Relaxed structures: amorphous SiO2/HfO2 with an oxide layer of 75% B and 25% Sr

Each slab has the added oxide between SiO2 below and HfO2 above. Learned potentials melted, quenched and relaxed it. DFT then relaxed only its middle, for up to 12 steps.

A slab (B6Hf24O107Si24Sr2), relaxed in r2SCAN:
163
Lattice="10.5 0 0 0 10.5 0 0 0 29" pbc="T T F"
O 7.79 6.24 5.405
O 10.41 6.859 5.395
O 4.939 6.402 5.457
O 6.233 4.165 5.63
O 9.533 4.225 5.735
O 2.525 7.428 5.78
O 0.733 9.463 5.766
O 2.498 0.951 5.945
O 7.831 2.153 6.027
Si 6.339 5.727 5.96
Si 9.263 5.832 5.987
O 10.414 1.648 6.051
Si 0.988 7.881 6.115
O 5.089 1.95 6.189
Si 1.001 0.464 6.393
Si 6.422 2.822 6.497
Si 9.294 2.764 6.461
Si 3.802 6.824 6.572
Si 3.625 1.691 6.856
O 2.949 3.075 7.343
O 4.55 7.909 7.537
O 3.467 5.588 7.605
O 6.349 5.993 7.567
O 9.305 6.053 7.612
O 0.857 7.606 7.718
O 0.977 0.293 7.999
O 1.061 4.887 7.954
O 7.126 8.416 8.042
O 3.947 0.714 8.09
O 9.174 3.035 8.084
O 6.599 3.22 8.084
Si 2.572 4.368 8.217
Si 0.24 6.236 8.348
Si 5.906 7.375 8.272
O 9.079 9.995 8.73
O 6.504 0.295 8.835
Si 7.905 3.385 9.062
Si 7.565 9.588 9.061
Si 4.969 0.618 9.322
Si 0.077 10.378 9.256
O 2.84 3.976 9.718
O 7.566 4.827 9.742
O 5.759 6.846 9.813
O 0.17 6.374 9.942
O 0.886 9.25 10.071
O 4.599 9.794 10.133
O 10.494 1.113 10.256
O 4.665 1.922 10.265
O 8.256 2.486 10.39
Si 6.309 5.477 10.562
O 7.472 9.106 10.62
Si 3.94 3.326 10.699
O 5.121 4.395 10.795
O 3.066 7.744 10.759
Si 9.573 1.996 11.229
Si 1.748 8.62 11.261
Si 4.096 8.88 11.335
Si 0.264 6.29 11.569
O 0.126 3.116 11.722
O 2.935 3.036 11.969
O 1.431 5.269 12.015
O 6.754 5.86 12.037
O 9.342 5.932 12.15
O 0.747 7.743 12.142
O 2.78 9.679 12.069
Si 6.962 8.992 12.173
O 5.365 8.573 12.253
O 9.065 1.099 12.467
Si 1.45 3.726 12.467
O 7.027 10.45 12.871
Si 7.993 6.298 12.986
O 7.849 7.942 13.003
B 7.964 0.865 13.267
Sr 2.95 1.222 13.767
O 1.44 3.349 14.011
O 3.626 5.339 14.348
O 7.838 1.576 14.411
O 8.029 5.537 14.352
B 4.144 6.466 14.83
O 3.348 7.63 14.97
B 6.643 1.982 15.111
O 1.283 0.31 15.157
O 5.432 6.527 15.347
O 5.676 1.024 15.37
O 6.591 3.254 15.467
B 2.118 7.483 15.541
Hf 2.507 4.279 15.734
O 3.296 2.394 15.783
O 1.528 6.32 15.907
O 1.355 8.587 15.913
B 1.803 9.941 16.016
Hf 7.686 4.875 16.244
Sr 10.206 1.916 16.271
B 5.678 6.837 16.674
O 9.168 6.058 16.779
Hf 4.373 1.153 16.883
O 0.997 3.818 16.953
O 2.744 10.27 16.993
O 5.467 8.015 17.234
O 3.635 4.745 17.268
O 8.439 3.489 17.417
O 6.25 5.771 17.416
Hf 0.112 7.164 17.402
O 9.335 8.647 17.861
O 4.969 2.579 18.145
O 9.184 1.115 18.257
O 1.38 1.677 18.433
O 5.176 10.429 18.392
O 1.544 8.349 18.529
Hf 4.911 4.68 18.766
O 1.038 5.873 18.803
Hf 1.473 3.635 18.877
O 4.267 6.608 19.246
Hf 5.248 8.522 19.152
Hf 8.734 9.949 19.197
Hf 1.904 10.439 19.234
Hf 8.451 2.748 19.278
Hf 2.34 7.053 19.726
O 7.263 1.113 19.81
Hf 5.299 1.489 19.815
O 10.25 3.66 19.845
O 6.688 3.849 19.789
O 3.297 4.122 19.885
O 6.997 8.984 19.904
O 3.393 1.003 19.999
O 3.413 8.967 19.964
O 0.05 9.886 20.015
O 1.695 2.635 21.56
O 5.193 2.634 21.56
O 8.694 2.635 21.561
O 1.692 7.885 21.561
O 5.195 7.885 21.563
O 8.694 7.885 21.563
O 1.698 5.16 21.753
O 5.194 5.159 21.756
O 8.695 5.158 21.759
O 1.695 10.41 21.756
O 5.197 10.409 21.756
O 8.694 10.409 21.76
Hf 3.445 4.045 22.045
Hf 6.943 4.046 22.045
Hf 10.446 4.046 22.044
Hf 3.445 9.297 22.045
Hf 6.944 9.296 22.049
Hf 10.445 9.295 22.047
Hf 1.696 1.382 23.143
Hf 5.196 1.38 23.143
Hf 8.695 1.381 23.145
Hf 1.696 6.63 23.143
Hf 5.194 6.63 23.145
Hf 8.696 6.63 23.146
O 3.445 2.674 23.516
O 6.941 2.673 23.515
O 10.446 2.672 23.514
O 3.441 7.924 23.515
O 6.944 7.923 23.521
O 10.445 7.92 23.518
O 3.446 0.234 23.57
O 6.944 0.233 23.574
O 10.446 0.233 23.57
O 3.446 5.483 23.572
O 6.943 5.484 23.57
O 10.448 5.481 23.569

A slab (B6Hf24O107Si24Sr2), relaxed in r2SCAN:
163
Lattice="10.5 0 0 0 10.5 0 0 0 29" pbc="T T F"
O 8.519 3.264 5.548
O 7.074 5.351 5.477
O 4.987 6.878 5.637
O 9.658 9.838 5.668
O 0.181 1.954 5.816
O 0.359 4.674 5.828
O 10.15 7.222 5.839
O 5.812 2.971 5.915
O 2.232 6.563 5.907
O 7.643 7.976 5.917
O 3.707 4.437 5.951
Si 7.146 3.866 6.145
Si 6.57 6.749 6.127
Si 9.993 3.36 6.239
Si 3.713 6.039 6.299
Si 9.18 8.419 6.344
Si 0.732 6.16 6.408
Si 0.029 0.477 6.468
O 3.584 1.677 6.56
Si 4.358 3.107 6.649
O 1.559 10.446 6.676
Si 2.772 0.63 7.518
O 6.54 6.491 7.715
O 7.267 3.893 7.77
O 9.779 0.637 7.912
O 9.819 3.483 7.851
O 3.912 6.239 7.903
O 0.684 6.24 8.038
O 9.44 8.628 7.963
O 3.672 9.899 8.12
O 4.418 3.445 8.219
O 2.139 1.494 8.746
Si 8.556 4.02 8.725
Si 5.299 6.483 8.727
O 8.817 5.601 9.048
Si 9.726 9.904 8.989
O 5.275 8.083 9.155
Si 10.307 6.144 9.406
Si 4.455 9.427 9.555
Si 4.353 4.043 9.705
O 5.39 5.297 9.811
O 0.671 9.981 9.774
O 8.371 9.988 9.821
O 5.005 0.416 10.014
Si 1.341 0.961 10.058
O 8.373 3.181 10.09
O 2.884 4.563 10.109
O 10.252 7.533 10.282
O 0.423 5.05 10.44
O 0.04 1.774 10.569
O 4.66 2.853 10.727
O 2.595 0.917 11.107
Si 4.249 1.357 11.121
O 4.044 8.933 11.118
Si 9.113 2.291 11.208
Si 1.775 4.69 11.249
Si 8.008 10.052 11.396
O 8.113 1.13 11.736
O 6.63 9.331 11.705
Si 10.109 7.968 11.839
O 1.607 3.352 12.137
Si 5.315 8.416 12.139
O 9.291 9.321 12.095
O 2.123 5.839 12.324
O 5.535 6.883 12.287
O 9.541 3.103 12.544
O 9.298 6.764 12.571
O 1.056 8.162 12.62
O 4.539 1.203 12.693
Si 0.5 2.857 13.238
Si 1.635 6.848 13.462
Sr 2.563 10.271 13.463
O 4.847 9.052 13.611
B 4.388 2.243 13.746
O 5.067 3.346 13.733
B 9.538 6.35 13.842
O 0.836 1.438 13.887
Sr 5.928 5.434 14.207
O 0.334 6.381 14.339
O 2.904 7.133 14.399
O 3.399 1.85 14.641
O 0.567 3.814 14.558
O 8.565 5.88 14.66
B 5.368 8.468 14.77
O 6.631 8.03 14.86
B 3.105 8.081 15.418
O 2.072 8.877 15.737
Hf 1.83 2.416 15.791
O 4.423 8.278 15.777
Hf 9.681 4.42 15.99
O 9.79 8.764 16.25
Hf 7.971 7.44 16.34
O 7.932 3.7 16.397
O 2.666 3.857 16.726
O 7.685 9.588 16.73
O 6.53 6.176 16.78
B 9.03 9.8 16.765
O 10.491 2.925 16.991
O 1.98 0.91 17.056
O 9.588 6.038 17.084
O 9.774 0.277 17.386
Hf 1.044 9.47 17.447
O 6.018 0.863 17.576
B 7.547 3.458 17.68
O 2.749 6.344 17.783
O 6.341 3.908 18.176
O 7.849 7.72 18.4
O 2.864 9.379 18.372
Hf 6.479 9.608 18.479
O 8.207 2.622 18.578
Hf 2.713 4.39 18.61
O 0.61 8.045 18.747
Hf 10.156 1.819 18.799
Hf 6.332 6.09 18.759
O 5.214 7.927 18.814
O 4.052 2.704 18.914
Hf 2.849 1.024 18.966
Hf 9.866 6.548 19.032
Hf 5.984 2.026 19.082
O 1.443 2.708 19.103
Hf 3.247 7.561 19.122
O 0.915 0.231 19.41
O 7.774 0.078 19.523
O 0.93 5.318 19.461
O 4.424 5.44 19.487
O 8.115 5.427 19.514
O 4.718 0.22 19.556
O 2.774 1.422 21.113
O 6.279 1.418 21.112
O 9.776 1.421 21.116
O 2.773 6.672 21.114
O 6.278 6.669 21.11
O 9.779 6.67 21.11
O 2.777 4.143 21.309
O 6.277 4.141 21.302
O 9.778 4.142 21.311
O 2.776 9.394 21.311
O 6.278 9.39 21.305
O 9.776 9.393 21.306
Hf 1.025 0.008 21.598
Hf 4.527 0.006 21.595
Hf 8.027 0.008 21.596
Hf 1.027 5.258 21.598
Hf 4.527 5.257 21.594
Hf 8.027 5.256 21.592
Hf 2.777 2.67 22.698
Hf 6.277 2.671 22.695
Hf 9.776 2.67 22.702
Hf 2.776 7.921 22.699
Hf 6.277 7.919 22.695
Hf 9.776 7.92 22.696
O 1.026 1.376 23.073
O 4.526 1.374 23.067
O 8.027 1.375 23.072
O 1.027 3.818 23.125
O 4.528 3.816 23.121
O 8.023 3.818 23.122
O 1.024 6.625 23.072
O 4.529 6.623 23.068
O 8.028 6.625 23.065
O 1.024 9.068 23.123
O 4.527 9.065 23.122
O 8.025 9.067 23.123

A slab (B6Hf24O107Si24Sr2), relaxed in r2SCAN:
163
Lattice="10.5 0 0 0 10.5 0 0 0 29" pbc="T T F"
O 1.726 0.815 5.389
O 8.563 4.352 5.442
O 8.873 7.211 5.522
O 9.904 9.843 5.51
O 4.494 1.259 5.588
O 7.326 1.817 5.713
O 9.898 2.016 5.747
O 2.766 3.223 5.77
O 5.592 3.574 5.994
Si 0.227 0.651 6.051
Si 2.967 1.622 6.081
Si 8.563 2.838 6.128
Si 8.208 5.837 6.098
O 6.58 5.995 6.051
Si 5.797 2.002 6.256
O 1.761 5.754 6.275
Si 9.53 8.482 6.338
Si 2.728 4.519 6.724
Si 5.654 4.928 6.859
O 0.451 7.987 6.892
O 4.114 5.325 6.985
Si 1.43 6.865 7.426
O 8.553 8.902 7.551
O 0.432 0.506 7.667
O 2.876 1.287 7.675
O 8.455 3.114 7.742
O 8.64 5.703 7.669
O 5.712 1.647 7.827
O 2.188 3.916 8.139
O 2.737 7.598 8.056
O 6.353 4.644 8.306
Si 7.969 4.474 8.516
Si 1.719 0.686 8.65
O 0.811 6.047 8.678
Si 8.082 9.222 9.048
O 6.681 10.021 8.969
Si 5.974 0.941 9.22
O 2.32 9.799 9.177
Si 1.732 4.88 9.368
Si 2.999 8.389 9.43
O 4.59 8.445 9.82
O 8.213 7.832 9.869
O 7.075 1.816 10.007
O 8.888 10.329 9.999
O 1.387 1.344 10.093
O 8.276 4.62 10.065
O 3.064 5.403 10.124
O 4.672 0.842 10.177
O 0.808 4.123 10.407
O 9.532 2.284 10.522
Si 8.39 1.199 10.721
O 2.286 7.755 10.745
Si 10.431 3.272 11.405
Si 2.969 6.414 11.429
Si 5.069 8.319 11.39
Si 8.073 7.786 11.495
Si 1.39 0.972 11.697
Si 8.111 4.737 11.666
O 6.639 8.482 11.726
Si 4.4 0.654 11.774
O 4.479 6.906 11.902
O 7.926 6.278 12.056
O 2.908 1.043 12.2
O 6.952 3.756 12.216
O 9.266 8.58 12.211
O 4.492 9.603 12.191
O 0.566 10.167 12.173
O 7.966 1.231 12.316
O 9.516 4.239 12.32
O 0.803 2.34 12.406
O 5.365 1.644 12.595
O 2.158 5.773 12.579
B 10.437 9.063 12.754
Si 6.825 2.268 12.886
O 0.435 8.458 13.864
Sr 1.922 4.378 14.249
O 6.87 2.522 14.488
B 0 7.524 14.808
O 0.485 6.306 15.037
O 0.082 3.339 15.301
O 6.22 7.254 15.303
O 5.59 9.594 15.32
B 5.3 8.247 15.564
O 9.45 7.966 15.683
O 4.209 4.221 15.889
O 6.966 5.063 16.027
O 9.704 1.169 16.079
Hf 6.006 3.229 16.061
B 10.24 2.414 16.166
B 6.761 6.389 16.199
O 4.14 7.915 16.171
O 4.949 1.301 16.263
B 5.259 10.455 16.31
Sr 9.538 5.136 16.579
O 7.307 6.942 17.4
O 7.429 2.547 17.517
Hf 8.924 8.384 17.478
O 10.226 2.862 17.577
O 5.058 9.946 17.605
O 2.46 2.874 17.74
Hf 3.539 4.706 17.699
O 2.342 6.419 17.728
O 7.675 10.053 17.699
O 2.638 10.057 17.903
Hf 9.08 1.107 17.986
Hf 3.788 1.31 18.142
Hf 3.668 8.106 18.07
O 10.217 9.79 18.118
O 4.997 3.316 18.191
O 4.842 6.125 18.34
O 10.072 7.075 18.381
Hf 6.575 2.863 19.318
Hf 1.037 3.029 19.256
Hf 1.092 6.304 19.344
Hf 6.49 6.62 19.327
Hf 6.414 9.956 19.285
Hf 1.238 10.132 19.338
O 10.476 4.678 19.387
O 5.247 1.172 19.502
O 10.486 1.294 19.532
O 5.148 8.315 19.481
O 2.543 4.666 19.735
O 7.29 4.76 19.711
O 2.191 8.22 19.724
O 7.728 8.261 19.734
O 7.772 1.201 19.79
O 2.509 1.272 19.804
O 1.275 2.981 21.436
O 6.524 2.982 21.442
O 1.273 6.483 21.438
O 6.522 6.484 21.443
O 1.272 9.981 21.437
O 6.521 9.982 21.443
O 3.803 2.982 21.636
O 9.052 2.983 21.64
O 3.801 6.482 21.637
O 9.05 6.485 21.64
O 3.8 9.983 21.637
O 9.049 9.983 21.64
Hf 2.689 1.233 21.92
Hf 7.938 1.234 21.928
Hf 2.69 4.731 21.921
Hf 7.94 4.733 21.926
Hf 2.688 8.232 21.921
Hf 7.936 8.234 21.93
Hf 0.027 2.982 23.024
Hf 5.275 2.981 23.026
Hf 0.026 6.483 23.024
Hf 5.273 6.481 23.027
Hf 0.025 9.982 23.024
Hf 5.272 9.982 23.027
O 1.32 1.233 23.392
O 4.128 1.233 23.45
O 6.569 1.232 23.399
O 1.321 4.73 23.392
O 6.57 4.732 23.397
O 1.321 8.233 23.395
O 4.128 8.232 23.449
O 6.568 8.232 23.402
O 9.38 1.233 23.453
O 4.129 4.732 23.451
O 9.382 4.735 23.452
O 9.381 8.234 23.453

A slab (B6Hf24O107Si24Sr2), relaxed in r2SCAN:
163
Lattice="10.5 0 0 0 10.5 0 0 0 29" pbc="T T F"
O 9.453 1.031 5.419
O 2.692 1.472 5.431
O 0.976 9.902 5.411
O 9.105 8.671 5.618
O 3.424 9.337 5.604
O 3.265 4.152 5.654
O 4.354 6.725 5.677
O 8.498 3.562 5.801
Si 9.963 10.041 5.931
O 0.69 3.065 6.049
Si 2.359 10.477 6.026
O 5.934 4.643 6.089
O 8.193 6.123 6.144
Si 9.647 2.476 6.214
Si 2.338 2.895 6.182
Si 4.397 5.188 6.292
Si 4.208 8.184 6.424
Si 7.524 4.675 6.529
O 5.645 8.907 6.703
Si 8.807 7.499 6.751
O 10.143 7.243 7.614
O 9.979 10.101 7.553
O 2.252 0.192 7.658
O 2.799 2.696 7.738
O 9.347 2.107 7.777
O 3.351 7.867 7.777
O 7.481 0.161 7.904
O 3.961 5.355 7.86
O 7.769 8.031 7.858
Si 6.704 9.219 7.888
O 7.533 4.379 8.115
Si 9.003 0.622 8.334
Si 2.952 1.328 8.603
Si 3.072 6.487 8.613
O 1.5 6.109 8.746
O 4.458 0.77 8.867
Si 0.172 6.999 9.105
O 5.88 9.06 9.252
Si 7.037 3.878 9.606
O 7.327 2.296 9.746
O 8.963 0.407 9.921
O 9.511 6.336 10.001
O 0.588 8.316 9.954
Si 5.178 10.31 9.966
O 2.333 1.543 10.05
O 5.499 4.133 10.072
O 3.624 6.935 10.09
O 8.011 4.448 10.748
Si 7.771 1.154 10.777
O 3.987 9.691 10.849
O 6.368 0.322 11.009
Si 8.587 5.852 11.244
Si 3.67 8.112 11.204
Si 2.191 2.381 11.432
O 3.181 3.673 11.411
O 0.545 2.468 11.525
Si 0.737 8.688 11.537
Si 4.856 3.873 11.606
O 7.302 6.78 11.623
O 0.287 10.23 11.671
O 2.252 8.277 11.923
Si 10.273 1.197 12.219
O 8.632 1.367 12.158
O 4.874 7.809 12.216
O 5.406 2.565 12.29
O 5.25 5.248 12.444
O 9.517 5.592 12.542
Si 5.988 6.687 12.6
O 10.387 7.76 12.569
O 2.563 1.396 12.703
B 0.028 6.418 12.959
Sr 4.93 0.573 13.385
B 1.707 0.714 13.616
O 1.048 5.852 13.631
O 0.368 1.128 13.734
O 6.47 7.251 14.044
O 2.163 10.079 14.137
B 2.115 6.008 14.509
O 2.83 4.857 14.826
O 2.414 7.228 15.008
B 5.985 7.995 15.125
O 6.192 9.369 15.238
O 2.951 2.05 15.34
Hf 1.802 8.95 15.838
B 3.803 1.142 15.921
Si 2.622 3.616 15.871
O 5.142 1.449 15.97
Sr 8.805 9.689 15.992
O 5.387 7.314 16.133
O 1.045 3.518 16.161
O 10.466 7.921 16.225
O 3.538 10.339 16.329
O 0.519 10.497 16.41
O 3.698 3.777 17.131
B 0.382 1.052 17.223
Hf 5.593 10.309 17.323
O 9.693 1.758 17.381
O 6.941 1.416 17.722
O 1.991 8.254 17.736
O 7.171 8.724 17.672
O 9.464 5.179 17.813
O 1.442 1.6 17.936
O 6.456 4.989 17.918
O 1.547 5.24 17.933
Hf 0.356 6.875 17.921
Hf 0.257 3.557 18.015
Hf 5.777 7.018 18.036
Hf 5.452 3.022 18.102
O 4.501 1.162 18.498
O 4.737 8.885 18.494
O 4.153 6.535 19.071
O 9.384 10.282 19.055
Hf 8.284 1.458 19.255
Hf 8.037 4.946 19.273
O 9.532 7.309 19.259
Hf 2.807 1.63 19.401
Hf 2.909 5.011 19.371
Hf 3.004 8.441 19.402
Hf 8.201 8.776 19.448
O 9.285 3.27 19.473
O 4.151 3.402 19.601
O 6.818 3.232 19.741
O 1.556 3.365 19.785
O 6.973 6.84 19.761
O 2.153 10.266 19.842
O 1.703 6.834 19.881
O 6.923 10.385 19.909
O 2.834 1.572 21.491
O 8.084 1.571 21.493
O 2.833 5.066 21.489
O 8.083 5.068 21.494
O 2.832 8.571 21.487
O 8.081 8.569 21.492
O 0.306 1.574 21.688
O 5.555 1.567 21.681
O 0.304 5.07 21.685
O 5.555 5.064 21.686
O 0.304 8.571 21.687
O 5.554 8.565 21.683
Hf 1.423 3.322 21.975
Hf 6.673 3.316 21.974
Hf 1.418 6.82 21.971
Hf 6.669 6.815 21.975
Hf 1.42 10.322 21.973
Hf 6.671 10.317 21.974
Hf 4.088 1.565 23.075
Hf 9.336 1.571 23.078
Hf 4.084 5.063 23.075
Hf 9.336 5.068 23.078
Hf 4.082 8.565 23.072
Hf 9.332 8.569 23.077
O 2.788 6.821 23.442
O 8.038 6.822 23.449
O 2.79 10.317 23.446
O 8.039 10.319 23.449
O 2.792 3.32 23.451
O 5.234 3.312 23.5
O 8.041 3.319 23.451
O 10.484 3.322 23.504
O 5.229 6.814 23.498
O 10.48 6.818 23.5
O 5.231 10.316 23.496
O 10.481 10.321 23.499

A slab (B6Hf24O107Si24Sr2), relaxed in r2SCAN:
163
Lattice="10.5 0 0 0 10.5 0 0 0 29" pbc="T T F"
O 8.393 4.509 5.298
O 8.244 7.063 5.288
O 7.973 9.884 5.373
O 0.347 5.81 5.509
O 7.394 2.097 5.64
O 5.726 4.216 5.773
O 3.001 4.612 5.802
Si 9.213 5.822 5.824
O 9.852 1.128 5.976
Si 8.248 0.815 6.149
Si 7.237 3.66 6.077
Si 8.273 8.459 6.13
O 0.649 3.451 6.22
Si 1.443 4.853 6.313
O 4.195 2.248 6.409
Si 4.308 3.884 6.497
O 9.821 8.393 6.566
Si 0.405 1.994 6.857
O 1.873 1.411 7.107
O 1.326 9.439 7.376
Si 3.43 1.327 7.497
O 9.158 5.789 7.451
O 7.431 8.527 7.545
O 3.8 10.243 7.601
O 7.784 0.582 7.703
O 7.485 3.846 7.69
O 1.698 5.361 7.843
Si 0.031 8.687 7.969
O 4.382 4.26 8.1
O 3.086 7.684 8.164
Si 2.68 9.255 8.224
O 10.147 2.132 8.252
Si 8.338 4.94 8.548
Si 7.905 9.722 8.584
Si 1.965 6.646 8.782
O 0.535 7.417 8.839
O 9.495 9.501 8.913
O 3.798 1.893 8.969
O 7.295 5.786 9.419
Si 4.293 3.389 9.474
O 9.316 4.193 9.57
Si 9.892 2.703 9.785
O 2.313 9.534 9.819
O 7.145 9.583 9.989
O 5.731 3.688 10.196
O 2.277 6.207 10.256
O 0.764 2.941 10.614
O 3.204 3.816 10.571
Si 6.394 5.137 10.603
O 8.854 1.846 10.723
O 5.216 6.22 10.807
O 10.191 6.652 11.28
O 4.192 8.613 11.334
Si 2.68 9.132 11.354
Si 1.932 3.58 11.526
Si 1.269 6.424 11.488
Si 7.489 9.222 11.536
O 7.342 5.029 11.917
Si 5.072 7.39 11.907
O 8.965 8.617 11.856
O 1.825 7.886 12.069
O 6.522 8.085 12.136
O 7.43 0.137 12.346
Si 8.344 1.576 12.295
O 1.524 5.015 12.282
B 9.694 7.484 12.277
O 2.458 10.415 12.294
O 2.314 2.553 12.685
O 7.19 2.632 12.809
O 4.359 6.702 13.182
Si 2.853 1.165 13.259
O 9.516 1.362 13.322
Si 7.132 4.2 13.316
O 10.081 7.367 13.546
O 4.424 1.223 13.565
O 5.689 4.692 13.871
B 4.837 5.789 14.214
Sr 9.546 9.666 14.194
O 5.395 9.128 14.438
O 8.266 4.386 14.462
Sr 1.77 6.949 14.633
O 2.071 0.964 14.666
Hf 5.708 0.584 14.901
O 3.629 5.276 14.89
O 5.55 6.746 15.2
B 5.674 8.146 15.294
O 1.357 9.28 15.407
B 1.663 0.092 15.585
O 7.102 2.155 15.713
O 7.636 10.405 15.685
B 3.61 4.377 15.945
B 7.979 1.165 16.098
O 2.611 3.484 16.075
Hf 8.518 3.704 16.325
O 9.343 8.662 16.538
O 4.791 0.522 16.564
O 6.139 8.421 16.564
O 9.106 1.522 16.799
O 1.316 0.535 16.859
O 10.477 4.064 16.935
O 4.578 4.546 16.953
O 7.477 5.194 17.126
O 1.067 7.2 17.099
Hf 5.747 6.463 17.35
Hf 1.535 2.512 17.548
Hf 0.525 9.13 17.467
Hf 7.797 9.058 17.648
O 3.923 7.243 17.739
Hf 0.803 5.569 18.155
O 7.076 0.368 18.377
O 3.299 1.949 18.372
O 8.05 3.197 18.39
O 7.338 7.301 18.401
Hf 4.992 0.676 18.533
O 2.171 4.182 18.586
Hf 4.144 3.861 18.905
O 9.524 9.874 18.877
Hf 8.826 1.501 19.054
O 0.27 2.043 19.182
Hf 7.833 5.089 19.214
O 5.529 5.447 19.2
O 1.58 9.217 19.201
Hf 3.185 8.04 19.32
O 5.516 2.446 19.387
O 9.803 5.559 19.382
O 4.761 9.424 19.458
O 1.874 6.467 19.722
O 7.434 6.451 20.644
O 8.989 3.412 20.811
O 9.704 7.741 20.778
O 4.011 4.069 20.991
O 6.642 0.688 21.1
O 9.349 0.792 21.129
O 6.54 4.135 21.11
O 4.079 7.54 21.115
Hf 10.437 9.6 21.065
O 4.029 0.69 21.151
O 1.257 4.162 21.334
Hf 0.588 6.159 21.317
Hf 5.519 2.416 21.487
Hf 5.625 5.95 21.517
Hf 0.187 2.361 21.594
O 1.329 0.503 21.658
Hf 5.426 9.629 21.829
O 1.351 8.107 21.864
Hf 8.2 7.371 22.188
O 6.225 7.898 22.318
Hf 8.111 4.063 22.512
O 9.504 5.795 22.524
Hf 2.805 4.165 22.636
O 8.939 9.271 22.627
Hf 7.979 0.75 22.665
Hf 2.905 0.886 22.797
Hf 3.045 7.512 22.773
O 4.152 2.486 23.027
O 6.873 2.502 22.995
O 7.074 5.737 23.014
O 4.23 5.778 23.036
O 9.348 2.419 23.146
O 1.776 5.921 23.078
O 1.674 2.495 23.199
O 3.606 9.467 23.222
O 6.363 10.306 23.404

A slab (B6Hf24O107Si24Sr2), relaxed in r2SCAN:
163
Lattice="10.5 0 0 0 10.5 0 0 0 29" pbc="T T F"
O 4.413 2.258 5.346
O 3.94 5.146 5.396
O 2.058 3.404 5.535
O 4.41 7.723 5.651
O 5.436 10.142 5.738
O 2.868 0.084 5.807
O 1.858 6.798 5.806
Si 3.628 3.621 5.88
O 9.622 7.086 5.855
O 0.536 1.276 6.044
O 7.02 7.79 6.012
Si 4.308 0.776 6.095
Si 3.434 6.524 6.133
O 0.703 9.109 6.225
Si 5.616 8.594 6.302
O 10.113 3.799 6.376
Si 0.883 2.815 6.464
O 7.891 5.193 6.485
Si 0.564 7.515 6.482
Si 1.424 10.497 6.544
Si 8.194 6.815 6.606
Si 8.693 3.921 7.149
O 8.135 2.381 7.197
O 3.928 3.719 7.469
O 4.317 1.161 7.687
O 3.536 6.479 7.742
O 5.439 8.671 7.918
O 1.507 2.741 7.981
O 0.491 7.145 8.079
O 1.609 0.13 8.166
O 6.822 0.281 8.215
O 8.406 7.182 8.186
Si 4.563 2.6 8.424
Si 7.302 1.797 8.481
O 6.127 2.892 8.522
O 8.848 4.271 8.71
Si 1.221 1.483 8.968
Si 9.74 7.282 9.125
Si 6.03 9.64 9.069
O 10.133 1.551 9.163
Si 3.648 6.567 9.325
O 5.225 6.565 9.813
O 9.845 8.735 9.837
O 4.069 2.701 9.925
O 7.817 1.717 10.033
O 3.029 5.245 10.037
O 2.794 7.806 9.982
O 7.072 8.915 10.076
O 4.838 10.167 10.052
Si 8.822 4.683 10.265
O 9.676 6.094 10.27
O 1.857 1.571 10.451
Si 9.349 1.793 10.552
O 7.288 4.984 10.754
O 9.477 3.373 11.05
Si 6.03 5.962 11.103
Si 3.148 2.256 11.152
Si 9.975 9.346 11.346
O 9.823 0.495 11.439
Si 3.249 5.127 11.647
Si 2.388 8.016 11.564
Si 7.107 8.701 11.693
Si 4.59 10.167 11.68
O 0.918 8.714 11.833
O 3.984 1.156 12
O 2.77 3.602 12.003
O 4.885 5.139 11.961
O 6.604 7.187 11.992
O 3.512 9.043 12.13
O 2.523 6.494 12.235
O 8.654 8.845 12.178
O 6.054 9.791 12.326
Sr 5.945 3.121 14.046
O 8.406 4.398 13.955
O 10.436 2.961 14.337
B 9.561 3.97 14.546
O 4.827 0.895 14.626
O 3.565 2.901 14.723
O 9.734 7.31 14.786
O 1.966 4.929 14.896
B 3.729 1.536 14.976
O 4.481 7.102 15.023
O 7.586 7.99 15.118
O 6.097 5.394 15.231
O 2.257 7.94 15.185
Hf 8.011 5.977 15.343
B 8.913 8.361 15.257
O 7.452 1.935 15.357
Hf 1.633 3.07 15.452
Hf 1.004 6.481 15.46
B 3.585 8.056 15.502
O 2.541 1.08 15.637
O 9.894 4.883 15.62
B 5.049 6.121 15.784
O 9.368 9.427 15.926
Sr 6.286 10.128 16.129
O 4.01 9.072 16.261
B 7.973 2.207 16.525
O 8.253 3.438 17.125
O 4.649 5.878 17.055
O 0.932 3.279 17.349
O 8.342 6.136 17.315
O 0.848 6.195 17.393
Hf 2.804 10.339 17.386
O 4.555 0.786 17.543
O 8.12 1.165 17.483
O 0.785 0.492 17.587
Hf 9.856 4.682 17.833
Hf 9.396 9.982 17.902
O 7.624 8.94 18.148
O 2.276 8.706 18.383
O 3.559 3.558 18.589
Hf 4.611 5.205 18.888
O 9.992 8.403 18.925
Hf 0.835 1.943 19.008
O 6.117 3.499 19.016
Hf 8.072 7.259 19.048
Hf 4.625 1.977 19.097
Hf 1.24 7.28 19.103
Hf 7.802 2.396 19.173
O 9.733 3.302 19.287
O 2.699 0.995 19.406
O 9.793 5.957 19.509
O 6.38 6.176 19.533
O 9.708 0.782 19.561
O 6.413 0.98 19.616
O 2.848 6.044 19.572
O 1.059 2.065 21.203
O 4.56 2.063 21.201
O 8.061 2.063 21.201
O 1.059 7.316 21.21
O 4.559 7.314 21.205
O 8.064 7.312 21.208
O 1.062 4.79 21.403
O 4.56 4.789 21.401
O 8.063 4.788 21.401
O 1.062 10.038 21.4
O 4.562 10.037 21.398
O 8.066 10.036 21.4
Hf 2.812 0.652 21.686
Hf 6.314 0.651 21.685
Hf 9.813 0.652 21.687
Hf 2.811 5.904 21.694
Hf 6.313 5.901 21.692
Hf 9.812 5.904 21.695
Hf 1.061 3.316 22.789
Hf 4.561 3.314 22.787
Hf 8.062 3.314 22.787
Hf 1.062 8.568 22.793
Hf 4.562 8.567 22.789
Hf 8.064 8.566 22.791
O 2.814 2.021 23.157
O 6.312 2.022 23.155
O 9.809 2.02 23.16
O 2.81 4.462 23.216
O 6.312 4.462 23.215
O 9.812 4.461 23.217
O 2.817 7.273 23.165
O 6.309 7.273 23.16
O 9.81 7.271 23.169
O 2.811 9.714 23.213
O 6.314 9.714 23.212
O 9.814 9.713 23.216
